Relaxed point defects in BaGeC2 (Cmcm)

Each is one defect in a periodic cell, named by the atoms that it adds and removes. Nearby atoms may have rearranged, and its site needn't be the most stable one. Unless it was free, the lattice is the bulk crystal's, which may come from another functional.

O in place of one C atom (Ba16C31Ge16O), relaxed in r2SCAN:
64
Lattice="-6.4088 15.8112 0 2.1363 15.8112 -4.9379 -4.2725 -31.6224 0" pbc="T T T"
O -7.862 0.644 -4.863
C -3.501 -15.682 -3.775
C -5.677 0.036 -3.84
C -2.772 0.017 -3.8
C -1.345 -0.023 -3.783
C -4.892 15.77 -3.823
C -3.47 15.786 -3.833
C -0.646 15.856 -3.795
C -7.082 0.246 -3.746
Ba -2.179 -12.785 -3.607
Ba -4.321 -9.298 -3.605
Ge -4.37 -5.622 -3.592
Ge -6.508 -4.118 -3.58
Ge -2.242 -4.085 -3.629
Ba -4.328 2.891 -3.648
Ba -0.027 2.859 -3.582
Ba -6.458 6.515 -3.611
Ba -2.185 6.505 -3.608
Ge -6.505 10.209 -3.627
Ge -2.236 10.185 -3.619
Ge -4.36 11.705 -3.649
Ge -0.113 11.717 -3.581
Ba -2.171 18.736 -3.605
Ba -4.329 22.326 -3.605
Ge -4.378 26 -3.573
C -5.626 -15.792 -2.572
C -0.594 -0.111 -2.555
C -4.925 -0.012 -2.586
C -3.485 -0.03 -2.563
C -5.566 15.53 -2.598
C -2.773 15.784 -2.593
C -2.795 -15.674 -2.53
C -7.776 0.125 -2.544
C -4.83 15.098 -1.46
C -7.77 -16.048 -1.387
C -4.924 -15.809 -1.321
C -3.504 -15.758 -1.31
C -7.048 0.017 -1.326
C -5.624 0.008 -1.35
C -2.746 -0.021 -1.328
C -1.286 0.011 -1.305
Ge -8.58 -11.718 -1.154
Ba -8.641 -2.906 -1.153
Ba -4.348 -2.937 -1.154
Ge -2.199 4.079 -1.152
Ge -4.324 -26.021 -1.146
Ba -4.379 -22.331 -1.134
Ba -6.57 -18.74 -1.144
Ge -4.318 -11.728 -1.128
Ge -6.453 -10.207 -1.144
Ge -2.177 -10.203 -1.124
Ba -6.502 -6.547 -1.14
Ba -2.206 -6.502 -1.136
Ge -6.446 4.084 -1.128
Ge -4.325 5.605 -1.14
Ba -4.377 9.295 -1.14
Ba -6.493 12.893 -1.106
C -7.079 -15.88 -0.126
C -5.642 -15.815 -0.094
C -2.781 -15.801 -0.081
C -7.753 0.015 -0.102
C -4.898 0.008 -0.123
C -3.469 0.018 -0.108
C -0.661 0.195 -0.036
